Relaxed point defects in CuBTe2 (I-42d)

Each is one defect in a periodic cell, named by the atoms that it adds and removes. Nearby atoms may have rearranged, and its site needn't be the most stable one. Unless it was free, the lattice is the bulk crystal's, which may come from another functional.

One Te vacancy (B12Cu12Te23, charge +2), loosely relaxed in r2SCAN:
47
Lattice="2.838 -8.5142 -5.3742 2.838 8.5142 -5.3742 8.5142 -2.838 5.3742" pbc="T T T"
Cu 5.684 -2.918 -8.096
Cu 5.342 3.057 -7.779
B 8.75 -0.463 -7.666
Te 4.154 -4.401 -6.71
Te 7.053 -1.352 -6.655
Te 4.303 1.118 -6.733
B 5.905 -5.225 -5.776
Cu 2.904 2.801 -5.425
B 5.678 5.652 -5.379
Cu 8.592 -2.905 -5.314
B 5.715 -0.015 -5.324
Te 4.487 4.22 -4.056
Te 6.863 -4.301 -4.011
Te 12.552 -4.315 -3.994
Te 4.449 -1.409 -4.028
Te 10.175 -1.416 -4.017
Te 6.947 1.421 -4.039
Cu 8.524 -5.747 -2.707
B 11.339 -2.884 -2.694
B 5.659 -2.823 -2.718
Cu 2.833 0.028 -2.714
Cu 8.535 -0.013 -2.687
B 5.73 2.829 -2.728
Te 9.859 -4.048 -1.378
Te 7.066 -1.583 -1.362
Te 9.965 1.6 -1.352
Te 4.227 1.685 -1.397
Te 7.136 4.065 -1.378
Te 9.953 -9.684 -1.326
Te 7.083 -7.351 -1.33
Te 4.28 -4.086 -1.347
Te 1.461 -1.57 -1.324
Cu 11.079 5.484 -0.209
B 8.544 -8.489 0.046
Cu 5.718 -5.685 -0.001
Cu 11.296 -5.572 0.006
B 8.471 -2.812 -0.025
Cu 5.649 0.058 -0.037
B 8.529 2.81 -0.043
Te 9.713 -7.007 1.345
Te 7.27 -4.221 1.342
Te 4.017 -1.353 1.319
Te 9.742 -1.412 1.301
Te 7.297 1.405 1.294
B 8.52 -0.016 2.611
B 8.501 -5.611 2.705
Cu 5.686 -2.758 2.678

One Te vacancy (B12Cu12Te23, charge -2), loosely relaxed in r2SCAN:
47
Lattice="2.838 -8.5142 -5.3742 2.838 8.5142 -5.3742 8.5142 -2.838 5.3742" pbc="T T T"
Cu 5.615 -2.803 -8.217
B 8.285 0.04 -8.053
Te 4.215 -4.386 -6.835
Te 4.276 1.169 -6.827
Te 7.019 -1.311 -6.724
B 5.419 -5.691 -5.401
Cu 8.472 -2.889 -5.398
B 5.608 -0.072 -5.418
B 11.357 -0.053 -5.413
Cu 8.538 2.775 -5.393
B 5.653 5.62 -5.447
Te 12.55 -4.182 -4.193
Te 6.802 -4.284 -4.088
Te 10.082 -1.454 -4.068
Te 6.838 1.383 -4.078
Te 4.429 4.204 -4.09
Cu 4.978 -7.057 -4.005
Te 4.377 -1.437 -4.025
Cu 3.012 -5.855 -2.838
B 11.305 -2.903 -2.761
Cu 8.421 -5.706 -2.723
B 5.649 -2.875 -2.732
Cu 2.731 -0.035 -2.661
Cu 8.451 -0.037 -2.728
B 5.613 2.787 -2.717
B 11.38 2.803 -2.682
Te 7.062 -7.398 -1.383
Te 4.264 -4.147 -1.405
Te 9.874 -4.099 -1.383
Te 9.89 1.567 -1.383
Te 7.075 4.033 -1.394
Te 10.018 -9.785 -1.267
Te 1.34 -1.623 -1.25
Te 7.026 -1.626 -1.347
Te 4.123 1.644 -1.346
Cu 11.338 -0.073 -0.061
Cu 11.312 -5.697 -0.032
B 8.465 -2.859 -0.041
Cu 5.556 -0.01 -0.025
B 8.477 2.812 -0.021
Te 9.762 -7.169 1.334
Te 7.28 -4.292 1.338
Te 3.955 -1.425 1.346
Te 9.679 -1.426 1.321
Te 7.217 1.389 1.297
Cu 5.681 -2.793 2.686
B 8.439 0.014 2.67

One Te vacancy (B12Cu12Te23, charge +1, atomic moments summing to 0.4 μB), loosely relaxed in r2SCAN:
47
Lattice="2.838 -8.5142 -5.3742 2.838 8.5142 -5.3742 8.5142 -2.838 5.3742" pbc="T T T"
Cu 5.691 -2.859 -8.106
B 8.648 -0.319 -7.766
Cu 5.401 3.025 -7.824
Te 4.21 -4.396 -6.757
Te 7.064 -1.333 -6.651
Te 4.299 1.14 -6.734
B 5.815 -5.382 -5.657
Cu 2.903 2.814 -5.41
Cu 8.559 -2.896 -5.301
B 5.707 -0.024 -5.345
Te 6.845 -4.305 -4.025
Te 12.556 -4.281 -4.005
Te 4.447 -1.414 -4.03
Te 10.17 -1.411 -4.029
Te 6.93 1.417 -4.031
Te 4.482 4.239 -4.044
Cu 8.505 -5.73 -2.706
B 11.336 -2.87 -2.693
B 5.665 -2.835 -2.718
Cu 2.838 0.033 -2.714
Cu 8.532 -0.011 -2.685
B 5.706 2.825 -2.71
Te 9.878 -4.06 -1.368
Te 7.07 -1.592 -1.355
Te 4.219 1.668 -1.363
Te 7.121 4.074 -1.371
Te 9.952 -9.688 -1.336
Te 7.068 -7.339 -1.343
Te 4.287 -4.085 -1.34
Te 1.468 -1.577 -1.329
Te 9.962 1.607 -1.347
Cu 11.121 5.513 -0.196
B 8.539 -8.484 0.017
Cu 5.713 -5.691 0.011
Cu 11.336 -5.618 -0.021
B 2.853 -2.85 0.004
B 8.487 -2.817 -0.027
Cu 5.639 0.034 -0.013
B 8.522 2.826 -0.036
Te 9.737 -7.028 1.327
Te 7.296 -4.24 1.338
Te 9.742 -1.405 1.309
Te 7.292 1.408 1.301
Te 4.03 -1.379 1.352
B 8.526 -0.001 2.634
B 8.522 -5.632 2.696
Cu 5.704 -2.8 2.659

One Te vacancy (B12Cu12Te23, charge -1, atomic moments summing to 0.7 μB), loosely relaxed in r2SCAN:
47
Lattice="2.838 -8.5142 -5.3742 2.838 8.5142 -5.3742 8.5142 -2.838 5.3742" pbc="T T T"
Cu 5.62 -2.819 -8.164
B 8.357 0.012 -8.083
Te 4.213 -4.429 -6.801
Te 4.266 1.167 -6.812
Te 7.028 -1.275 -6.739
B 5.499 -5.695 -5.386
Cu 8.483 -2.888 -5.422
B 5.62 -0.059 -5.405
Cu 8.514 2.785 -5.416
B 5.645 5.626 -5.444
Te 12.555 -4.207 -4.151
Te 6.813 -4.277 -4.097
Te 10.085 -1.445 -4.085
Te 6.839 1.397 -4.069
Te 4.423 4.208 -4.081
Cu 4.853 -7.04 -3.981
Te 4.378 -1.44 -4.036
Cu 2.897 -5.809 -2.825
B 11.309 -2.901 -2.757
Cu 8.434 -5.695 -2.735
B 5.647 -2.874 -2.735
Cu 2.734 -0.047 -2.664
Cu 8.457 -0.034 -2.737
B 5.603 2.788 -2.709
B 11.36 2.814 -2.671
Te 7.052 -7.368 -1.406
Te 4.241 -4.146 -1.422
Te 9.879 -4.098 -1.39
Te 7.044 -1.633 -1.365
Te 9.888 1.561 -1.379
Te 7.072 4.027 -1.403
Te 10.004 -9.798 -1.265
Te 1.337 -1.624 -1.251
Te 4.143 1.604 -1.324
B 8.513 -8.562 -0.057
Cu 11.337 -0.068 -0.051
Cu 11.315 -5.698 -0.045
B 8.469 -2.864 -0.042
Cu 5.614 -0.022 -0.012
B 8.488 2.815 -0.023
Te 9.73 -7.132 1.31
Te 7.273 -4.299 1.322
Te 3.977 -1.42 1.336
Te 9.685 -1.437 1.322
Te 7.241 1.398 1.311
Cu 5.688 -2.805 2.674
B 8.446 -0.017 2.676

One Te vacancy (B12Cu12Te23, charge -3, atomic moments summing to 0.6 μB), loosely relaxed in r2SCAN:
47
Lattice="2.838 -8.5142 -5.3742 2.838 8.5142 -5.3742 8.5142 -2.838 5.3742" pbc="T T T"
Cu 5.632 -2.897 -8.164
B 8.377 -0.087 -8.129
Te 4.356 1.178 -6.895
Te 4.14 -4.4 -6.756
Te 7.069 -1.374 -6.739
B 5.657 -0.088 -5.469
Cu 8.441 -3.005 -5.361
B 11.323 -0.068 -5.443
B 5.656 5.632 -5.417
B 4.727 -5.396 -4.81
Te 6.943 1.352 -4.155
Te 12.559 -4.252 -4.141
Te 10.105 -1.519 -4.095
Te 4.393 -1.411 -4.061
Te 4.472 4.161 -4.083
Te 6.661 -4.332 -4.045
Cu 4.835 -7.134 -3.876
Cu 3.274 -5.402 -3.366
Cu 8.526 -0.063 -2.758
B 5.713 2.683 -2.772
Cu 8.411 -5.691 -2.727
B 11.341 -2.912 -2.733
B 5.669 -2.806 -2.699
B 11.334 2.842 -2.665
Cu 8.532 5.669 -2.666
Cu 2.806 0.004 -2.644
Te 7.054 -7.438 -1.443
Te 4.248 -4.074 -1.406
Te 9.852 -4.073 -1.384
Te 7.067 -1.589 -1.352
Te 9.909 1.549 -1.362
Te 4.244 1.677 -1.394
Te 7.096 3.984 -1.393
Te 1.367 -1.598 -1.26
Te 10.009 -9.825 -1.237
Cu 5.719 -5.721 -0.124
Cu 11.396 -0.123 -0.087
Cu 5.564 -0.018 -0.068
Cu 11.252 -5.664 -0.004
B 8.47 -2.825 -0.031
B 8.48 2.77 -0.006
Te 9.636 -7.118 1.334
Te 7.26 -4.287 1.312
Te 4.026 -1.484 1.349
Te 9.693 -1.411 1.344
Te 7.206 1.369 1.309
B 8.41 0.006 2.707

One Cu vacancy (B12Cu11Te24, charge -1), loosely relaxed in r2SCAN:
47
Lattice="2.838 -8.5142 -5.3742 2.838 8.5142 -5.3742 8.5142 -2.838 5.3742" pbc="T T T"
Cu 5.63 -2.789 -8.147
Te 4.277 -4.425 -6.744
Te 7.079 -1.226 -6.75
Te 4.26 1.217 -6.741
B 5.659 -5.679 -5.381
Cu 2.85 -2.849 -5.357
Cu 8.513 -2.823 -5.385
B 5.666 -0.003 -5.397
Cu 2.844 2.811 -5.355
Te 4.44 -7.183 -4.147
Te 12.588 -4.163 -4.138
Te 6.896 -4.25 -4.043
Te 4.451 -1.421 -4.019
Te 10.132 -1.415 -4.046
Te 6.897 1.42 -4.033
Te 4.46 4.256 -4.041
Cu 2.877 -5.736 -2.763
B 5.677 -8.495 -2.724
Cu 8.515 -5.666 -2.7
B 5.677 -2.855 -2.694
B 11.348 -2.867 -2.72
Cu 8.515 -0.003 -2.692
B 5.674 2.834 -2.696
B 11.377 2.827 -2.66
Cu 2.803 -0.046 -2.641
Te 7.103 -7.285 -1.36
Te 4.261 -4.107 -1.368
Te 9.938 -4.072 -1.338
Te 7.096 -1.618 -1.338
Te 4.252 1.612 -1.344
Te 9.927 1.594 -1.325
Te 7.104 4.061 -1.344
Te 10.01 -9.763 -1.241
Te 1.369 -1.612 -1.249
B 8.526 -8.514 -0.042
Cu 5.705 -5.677 0.012
B 2.852 -2.852 -0.041
B 8.514 -2.846 -0.003
Cu 5.671 -0.002 0.016
B 8.517 2.845 0.014
Te 7.295 1.412 1.345
Te 9.733 -7.097 1.359
Te 7.305 -4.261 1.366
Te 4.078 -1.439 1.363
Te 9.724 -1.423 1.374
Cu 5.733 -2.801 2.741
B 8.485 -0.002 2.712

One B vacancy (B11Cu12Te24, charge -3), relaxed in r2SCAN:
47
Lattice="2.838 -8.5142 -5.3742 2.838 8.5142 -5.3742 8.5142 -2.838 5.3742" pbc="T T T"
Cu 5.695 -0.022 -10.7
Cu 5.744 -2.763 -8.037
Cu 5.59 2.765 -8.045
Te 7.117 -1.083 -6.753
Te 4.277 -4.424 -6.725
Te 4.19 1.138 -6.707
B 5.675 -5.693 -5.395
Cu 8.4 -2.78 -5.427
B 11.311 -0.01 -5.383
Cu 2.887 2.837 -5.411
Cu 2.857 -2.827 -5.313
Cu 8.518 2.761 -5.264
Te 10.006 -1.376 -4.07
Te 4.492 -7.113 -4.017
Te 6.878 -4.27 -4.025
Te 12.527 -4.212 -3.982
Te 4.555 -1.482 -4.04
Te 6.771 1.441 -4.021
Te 4.462 4.276 -4.017
B 5.745 -8.626 -2.742
Cu 8.517 -5.675 -2.689
B 5.564 -2.927 -2.674
B 11.267 -2.703 -2.71
Cu 2.898 -0.084 -2.726
Cu 8.444 0.107 -2.703
B 11.361 2.818 -2.682
B 5.768 2.904 -2.682
Te 7.103 -7.301 -1.368
Te 9.939 -4.058 -1.35
Te 7.101 -1.667 -1.389
Te 4.27 1.648 -1.387
Te 9.95 -9.74 -1.327
Te 4.245 -4.19 -1.3
Te 1.437 -1.629 -1.327
Te 9.932 1.626 -1.31
Te 7.082 4.137 -1.273
Cu 5.733 0.028 -0.078
B 2.862 -2.883 -0.019
B 8.515 -2.845 -0.021
B 8.522 2.889 -0.012
Te 9.726 -7.105 1.327
Te 7.307 -4.272 1.349
Te 4.152 -1.435 1.256
Te 9.771 -1.427 1.344
Te 7.309 1.424 1.331
Cu 5.691 -2.847 2.693
B 8.547 -0.009 2.674

One B vacancy (B11Cu12Te24, charge -2, atomic moments summing to 0.7 μB), relaxed in r2SCAN:
47
Lattice="2.838 -8.5142 -5.3742 2.838 8.5142 -5.3742 8.5142 -2.838 5.3742" pbc="T T T"
Cu 5.697 -0.014 -10.717
Cu 5.701 -2.797 -8.087
Cu 5.607 2.781 -8.059
Te 7.093 -1.133 -6.799
Te 4.272 -4.428 -6.719
Te 4.219 1.163 -6.729
B 5.685 -5.689 -5.395
Cu 8.405 -2.776 -5.415
B 11.319 -0.009 -5.378
Cu 2.885 2.84 -5.389
Cu 2.856 -2.829 -5.305
Cu 8.517 2.762 -5.261
Te 10.023 -1.37 -4.056
Te 4.486 -7.103 -4.031
Te 6.881 -4.262 -4.023
Te 12.533 -4.213 -4.009
Te 4.553 -1.472 -4.046
Te 6.77 1.453 -4.02
Te 4.476 4.264 -4.02
B 5.727 -8.604 -2.746
Cu 8.514 -5.675 -2.685
B 5.57 -2.917 -2.666
B 11.287 -2.741 -2.7
Cu 2.9 -0.087 -2.721
Cu 8.438 0.101 -2.703
B 11.361 2.818 -2.671
B 5.762 2.902 -2.658
Te 7.093 -7.298 -1.362
Te 7.1 -1.665 -1.383
Te 4.274 1.642 -1.38
Te 9.947 -9.739 -1.334
Te 4.252 -4.178 -1.298
Te 9.943 -4.065 -1.344
Te 1.439 -1.63 -1.324
Te 9.922 1.62 -1.317
Te 7.091 4.143 -1.282
Cu 5.732 0.023 -0.068
B 2.864 -2.875 -0.011
B 8.521 -2.845 -0.012
B 8.509 2.88 -0.002
Te 9.725 -7.098 1.33
Te 7.309 -4.272 1.348
Te 4.143 -1.428 1.265
Te 7.304 1.422 1.337
Te 9.772 -1.432 1.354
Cu 5.693 -2.841 2.684
B 8.545 -0.006 2.68

One interstitial Te atom (B12Cu12Te25, charge -2), loosely relaxed in r2SCAN:
49
Lattice="2.838 -8.5142 -5.3742 2.838 8.5142 -5.3742 8.5142 -2.838 5.3742" pbc="T T T"
B 8.643 -0.284 -8.064
Cu 4.692 -2.408 -7.008
Te 4.352 1.279 -6.865
Te 7.095 -1.376 -6.707
B 5.768 0.055 -5.491
Cu 2.939 2.817 -5.542
Cu 2.974 -8.471 -5.352
Te 3.897 -4.728 -5.38
Cu 8.632 -2.896 -5.444
B 5.859 -5.683 -5.165
Cu 2.849 -2.456 -5.245
Te 4.518 4.41 -4.259
Te 10.102 -1.354 -4.088
Te 6.884 1.529 -4.121
Te 7.101 -4.26 -3.965
Te 12.604 -4.096 -3.983
Te 4.569 -1.201 -3.973
Te 4.7 -7.297 -3.881
Te 1.597 4.012 -2.99
Cu 2.943 -5.592 -2.927
B 5.607 3.017 -2.855
B 5.743 -2.836 -2.811
B 11.314 -2.73 -2.752
Cu 2.686 0.122 -2.81
Cu 8.457 0.088 -2.775
Cu 8.601 -5.829 -2.677
B 11.233 2.92 -2.716
Cu 8.514 5.668 -2.69
Te 9.961 -4.101 -1.466
Te 4.325 -4.049 -1.492
Te 7.096 -1.631 -1.469
Te 4.112 1.779 -1.518
Te 7.067 4 -1.47
Te 10.008 -9.764 -1.406
Te 7.127 -7.409 -1.384
Te 1.435 -1.562 -1.438
Te 9.944 1.607 -1.374
Cu 5.514 0.044 -0.361
B 8.414 -3.005 -0.201
B 2.967 -2.796 -0.182
B 8.565 -8.51 -0.051
Cu 5.696 -5.714 -0.132
B 9.156 2.311 0.667
Te 9.575 -1.562 1.013
Te 7.119 1.384 1.048
Te 4.212 -1.458 1.214
Te 9.607 -6.936 1.342
Te 7.191 -4.273 1.261
B 8.266 -0.139 2.262

One interstitial Te atom (B12Cu12Te25, charge -1, atomic moments summing to 0.7 μB), relaxed in r2SCAN:
49
Lattice="2.838 -8.5142 -5.3742 2.838 8.5142 -5.3742 8.5142 -2.838 5.3742" pbc="T T T"
B 8.596 -0.201 -8.077
Cu 4.716 -2.488 -7.016
Te 4.324 1.28 -6.803
Te 7.092 -1.325 -6.705
Te 3.965 -4.64 -5.534
Cu 8.628 -2.858 -5.461
B 5.769 0.072 -5.452
Cu 2.889 2.796 -5.439
B 5.881 -5.667 -5.18
Cu 2.828 -2.416 -5.213
Te 4.53 4.419 -4.232
Te 10.112 -1.346 -4.085
Te 6.907 1.525 -4.093
Te 7.119 -4.253 -3.978
Te 4.571 -1.194 -3.952
Te 4.635 -7.245 -3.949
Te 12.627 -4.125 -3.919
Te 1.642 3.926 -3.069
Cu 2.926 -5.651 -2.879
B 5.752 -2.839 -2.82
Cu 2.684 0.107 -2.794
Cu 8.467 0.076 -2.755
B 5.651 3.03 -2.846
Cu 8.604 -5.831 -2.684
B 11.31 -2.725 -2.743
B 11.267 2.888 -2.709
Te 9.956 -4.105 -1.475
Te 4.324 -4.036 -1.502
Te 7.089 -1.642 -1.465
Te 4.128 1.794 -1.539
Te 9.996 -9.76 -1.423
Te 7.117 -7.38 -1.383
Te 1.432 -1.578 -1.42
Te 9.959 1.602 -1.368
Te 7.089 4.015 -1.44
Cu 5.509 0.05 -0.363
B 8.395 -3.034 -0.219
B 2.961 -2.795 -0.171
B 8.566 -8.507 -0.064
Cu 5.686 -5.704 -0.132
Cu 0.074 0.023 -0.004
B 9.14 2.323 0.656
Te 9.558 -1.623 1.014
Te 7.122 1.376 1.051
Te 4.185 -1.417 1.211
Te 9.66 -6.979 1.337
Te 7.188 -4.29 1.272
B 8.265 -0.181 2.227
Cu 5.659 -2.826 2.666

One interstitial Te atom (B12Cu12Te25, charge -3, atomic moments summing to 0.7 μB), loosely relaxed in r2SCAN:
49
Lattice="2.838 -8.5142 -5.3742 2.838 8.5142 -5.3742 8.5142 -2.838 5.3742" pbc="T T T"
B 8.668 -0.2 -8.077
Te 7.039 -1.328 -6.923
Te 4.368 1.094 -6.822
Cu 4.189 -2.454 -6.587
Cu 8.594 -2.735 -5.593
B 5.898 0.094 -5.501
Te 3.937 -4.658 -5.345
B 5.88 -5.7 -5.184
Cu 2.53 -2.321 -4.73
Te 12.167 -3.932 -4.436
Te 4.498 4.357 -4.341
Te 10.08 -1.26 -4.155
Te 7.164 -4.212 -4.064
Te 6.958 1.546 -4.123
Te 4.691 -7.3 -3.97
Te 4.696 -1.223 -4.016
Cu 2.72 0.002 -2.91
B 5.601 2.999 -2.933
Te 1.602 4.212 -2.914
Cu 2.953 -5.766 -2.823
B 5.812 -2.862 -2.833
Cu 8.476 0.095 -2.787
Cu 8.657 -5.734 -2.74
B 11.252 2.885 -2.672
B 12.083 -3.71 -2.232
Te 4.098 1.762 -1.593
Te 7.147 -7.284 -1.483
Te 4.331 -4.048 -1.537
Te 7.109 -1.61 -1.463
Te 7.01 4.027 -1.535
Te 9.996 -9.657 -1.441
Te 1.434 -1.562 -1.433
Te 9.951 -4.144 -1.331
Te 9.94 1.584 -1.349
Cu 5.526 0.085 -0.378
Cu 5.717 -5.664 -0.172
B 8.409 -2.933 -0.166
B 2.964 -2.801 -0.208
Cu 11.428 -0.133 -0.209
B 8.453 -8.436 -0.094
Cu 0.065 0.019 -0.001
B 9.226 2.381 0.647
Te 7.155 1.436 1.009
Te 9.596 -1.497 1.062
Te 4.213 -1.427 1.18
Te 7.215 -4.266 1.283
Te 9.582 -7.075 1.453
B 8.309 -0.032 2.272
Cu 5.681 -2.81 2.655

One interstitial Cu atom (B12Cu13Te24, charge +1), loosely relaxed in r2SCAN:
49
Lattice="2.838 -8.5142 -5.3742 2.838 8.5142 -5.3742 8.5142 -2.838 5.3742" pbc="T T T"
Cu 5.696 -2.787 -8.102
Te 4.28 -4.424 -6.67
Te 7.102 -1.206 -6.724
Te 4.285 1.248 -6.729
B 5.726 -5.664 -5.377
Cu 2.855 -2.793 -5.354
Cu 8.537 -2.814 -5.379
B 5.689 0.024 -5.388
Cu 2.862 2.832 -5.367
Te 12.572 -4.188 -4.069
Te 10.147 -1.398 -4.052
Te 4.491 -7.074 -4.036
Te 6.928 -4.228 -4.031
Te 4.477 -1.393 -4.037
Te 6.92 1.445 -4.043
Te 4.511 4.271 -4.045
B 5.693 -8.506 -2.703
Cu 2.855 -5.657 -2.715
Cu 8.505 -5.633 -2.654
B 5.694 -2.823 -2.71
B 11.354 -2.796 -2.689
Cu 2.869 0.005 -2.694
Cu 8.518 0 -2.724
B 5.705 2.839 -2.693
Te 4.279 -4.051 -1.367
Te 9.962 -4.044 -1.351
Te 1.449 -1.597 -1.357
Te 7.122 -1.602 -1.371
Te 4.268 1.624 -1.358
Te 9.942 1.632 -1.422
Te 7.109 4.095 -1.365
Te 9.938 -9.736 -1.348
Te 7.108 -7.278 -1.345
B 8.519 -2.834 -0.052
Cu 5.662 -0.036 -0.051
B 8.532 -8.497 -0.027
Cu 5.705 -5.647 -0.001
B 2.866 -2.821 -0.045
Cu 0.057 0.032 -0.019
B 8.515 2.855 -0.04
Te 9.759 -7.075 1.325
Te 7.318 -4.235 1.325
Te 4.062 -1.404 1.332
Te 7.202 1.43 1.322
Cu 9.868 1.435 1.329
Te 9.734 -1.436 1.355
B 8.564 -5.645 2.643
Cu 5.69 -2.82 2.656
B 8.519 0.02 2.679

One interstitial B atom (B13Cu12Te24, charge +3), loosely relaxed in r2SCAN:
49
Lattice="2.838 -8.5142 -5.3742 2.838 8.5142 -5.3742 8.5142 -2.838 5.3742" pbc="T T T"
Cu 5.686 -2.751 -8.145
Cu 5.653 2.841 -8.049
Te 4.232 -4.52 -6.771
Te 7.053 -1.176 -6.715
Te 4.209 1.296 -6.659
B 5.67 -5.688 -5.383
Cu 8.473 -2.811 -5.373
B 11.322 0.01 -5.38
Cu 8.475 2.85 -5.367
B 5.609 0.03 -5.338
Cu 2.74 2.864 -5.191
Te 6.883 -4.253 -4.054
Te 12.546 -4.185 -4.05
Te 4.437 -1.453 -4.052
Te 4.42 -7.088 -4.035
Te 10.125 -1.431 -4.04
Te 6.904 1.41 -4.005
Te 4.66 4.256 -4.008
B 2.343 4.223 -3.844
B 5.65 -8.494 -2.71
Cu 8.459 -5.709 -2.722
B 5.676 -2.845 -2.713
Cu 2.845 -0.03 -2.706
Cu 8.509 -0.029 -2.681
B 11.303 -2.8 -2.628
B 5.728 2.738 -2.568
Te 9.869 -9.748 -1.351
Te 4.255 -4.054 -1.372
Te 9.894 -4.097 -1.384
Te 1.386 -1.586 -1.363
Te 7.086 -1.636 -1.361
Te 9.903 1.647 -1.358
Te 7.069 -7.28 -1.333
Te 4.238 1.56 -1.324
Te 7.093 4.086 -1.32
B 8.465 -2.898 -0.057
B 2.88 -2.726 -0.122
Cu 11.333 -11.315 -0.011
Cu 11.343 -5.664 -0.045
Cu 5.714 -0.018 -0.007
B 8.491 2.865 0.01
Te 9.751 -7.111 1.314
Te 7.268 -4.271 1.342
Te 4.055 -1.39 1.33
Te 7.286 1.424 1.329
Te 9.656 -1.522 1.385
B 8.536 -5.68 2.643
Cu 5.641 -2.839 2.655
B 8.431 -0.04 2.667

One interstitial B atom (B13Cu12Te24, charge +1), loosely relaxed in r2SCAN:
49
Lattice="2.838 -8.5142 -5.3742 2.838 8.5142 -5.3742 8.5142 -2.838 5.3742" pbc="T T T"
Cu 5.64 -2.832 -8.167
Te 4.23 -4.477 -6.709
Te 7.077 -1.194 -6.748
Te 4.248 1.276 -6.726
Cu 8.512 -2.81 -5.461
B 5.688 -5.644 -5.377
B 5.659 0.028 -5.409
Te 6.91 -4.204 -4.055
Te 4.452 -1.392 -4.068
Te 10.071 -1.379 -4.057
Te 4.502 4.324 -4.105
Te 4.459 -7.056 -4.044
Te 12.563 -4.046 -4.009
Te 6.841 1.482 -4.036
B 5.663 -8.488 -2.717
Cu 8.507 -5.655 -2.711
Cu 2.824 -5.65 -2.724
B 5.671 -2.809 -2.729
B 11.268 -2.75 -2.655
Cu 2.853 0.04 -2.732
Cu 8.45 0.015 -2.737
Cu 8.409 5.642 -2.694
B 5.626 2.838 -2.627
Te 9.951 1.643 -1.479
Te 7.084 -7.261 -1.365
Te 4.241 -4.031 -1.394
Te 9.903 -4.033 -1.354
Te 1.407 -1.556 -1.413
Te 7.077 -1.587 -1.362
Te 7.015 4.006 -1.37
Te 9.862 -9.791 -1.334
Te 4.226 1.605 -1.33
B 8.476 -2.829 -0.051
B 2.849 -2.721 -0.134
B 8.484 -8.499 -0.026
Cu 5.645 -5.643 -0.016
Cu 11.368 -5.632 -0.044
Cu 11.33 -0.026 0
Cu 0.061 0.054 -0.031
Cu 5.722 0.051 0.01
B 9.297 2.362 0.747
B 10.659 1.495 1.046
Te 9.759 -7.075 1.271
Te 7.269 -4.229 1.32
Te 4.053 -1.369 1.319
Te 9.673 -1.423 1.367
Te 7.367 1.429 1.414
B 8.557 -5.662 2.595
B 8.432 -0.053 2.751

One interstitial B atom (B13Cu12Te24, charge +2, atomic moments summing to 0.7 μB), loosely relaxed in r2SCAN:
49
Lattice="2.838 -8.5142 -5.3742 2.838 8.5142 -5.3742 8.5142 -2.838 5.3742" pbc="T T T"
Cu 5.673 -2.771 -8.15
Cu 5.659 2.845 -8.064
Te 4.243 -4.51 -6.735
Te 7.061 -1.191 -6.718
Te 4.223 1.278 -6.678
B 5.681 -5.693 -5.369
Cu 8.481 -2.813 -5.369
B 5.624 0.016 -5.357
B 11.32 0.009 -5.394
Cu 8.473 2.842 -5.371
Cu 2.757 2.865 -5.222
Te 4.434 -7.093 -4.032
Te 6.892 -4.254 -4.038
Te 12.529 -4.18 -4.043
Te 4.434 -1.439 -4.041
Te 10.114 -1.411 -4.036
Te 6.895 1.412 -4.008
Te 4.631 4.252 -4.018
B 2.265 4.23 -3.886
B 5.658 -8.509 -2.708
Cu 8.488 -5.694 -2.706
B 5.672 -2.846 -2.713
Cu 2.844 -0.016 -2.693
Cu 8.506 -0.015 -2.682
Cu 8.485 5.667 -2.712
B 11.3 -2.796 -2.648
B 5.717 2.746 -2.587
Te 4.248 -4.054 -1.368
Te 9.902 -4.081 -1.362
Te 1.386 -1.588 -1.361
Te 7.086 -1.629 -1.361
Te 9.916 1.639 -1.373
Te 9.875 -9.752 -1.345
Te 7.068 -7.279 -1.345
Te 4.245 1.565 -1.313
Te 7.087 4.077 -1.316
B 8.468 -2.883 -0.052
B 2.87 -2.738 -0.11
Cu 11.335 -11.319 -0.001
Cu 11.346 -5.666 -0.028
Cu 5.711 -0.022 0.01
B 8.499 2.853 -0.001
Te 9.739 -7.104 1.312
Te 7.267 -4.274 1.331
Te 4.053 -1.399 1.338
Te 7.293 1.419 1.338
Te 9.665 -1.502 1.378
B 8.527 -5.681 2.635
B 8.451 -0.038 2.677

Te in place of one Cu atom (B12Cu11Te25, charge +3), loosely relaxed in r2SCAN:
48
Lattice="2.838 -8.5142 -5.3742 2.838 8.5142 -5.3742 8.5142 -2.838 5.3742" pbc="T T T"
Cu 5.732 -2.852 -8.05
B 8.535 -0.037 -8.043
Cu 5.635 2.852 -8.038
Te 4.258 -4.425 -6.707
Te 7.094 -1.217 -6.724
Te 4.257 1.222 -6.709
B 5.729 -5.625 -5.459
Cu 2.841 -2.811 -5.353
Cu 8.539 -2.824 -5.399
B 5.688 0.006 -5.388
B 11.241 0.072 -5.329
Cu 2.831 2.803 -5.341
Cu 8.521 2.843 -5.288
B 5.741 5.563 -5.332
Te 6.914 -4.226 -4.033
Te 4.486 -1.416 -4.048
Te 10.101 -1.421 -4.019
Te 6.898 1.408 -4.014
Te 4.453 4.217 -4.029
Te 4.596 -6.922 -3.914
Te 12.376 -4.454 -3.849
Cu 8.506 -5.651 -2.695
B 5.687 -2.835 -2.681
Cu 8.504 -0.004 -2.669
Cu 2.888 0.051 -2.73
B 5.68 2.823 -2.706
B 11.362 2.772 -2.706
Cu 8.475 5.633 -2.712
B 11.301 -2.81 -2.646
Te 9.63 -9.453 -1.552
Te 1.733 -1.87 -1.532
Te 7.079 4.057 -1.363
Te 7.053 -7.219 -1.345
Te 4.307 -4.122 -1.332
Te 9.891 -4.056 -1.301
Te 7.089 -1.608 -1.322
Te 4.276 1.617 -1.348
Te 9.957 1.582 -1.338
B 8.486 2.807 -0.11
B 8.489 -2.825 0.023
Cu 5.649 -0.009 -0.004
Te 9.726 -7.114 1.308
Te 4.051 -1.432 1.33
Te 7.276 1.453 1.306
Te 7.32 -4.263 1.391
Te 9.708 -1.41 1.383
B 8.534 0.078 2.638
Te 8.482 -2.846 5.204
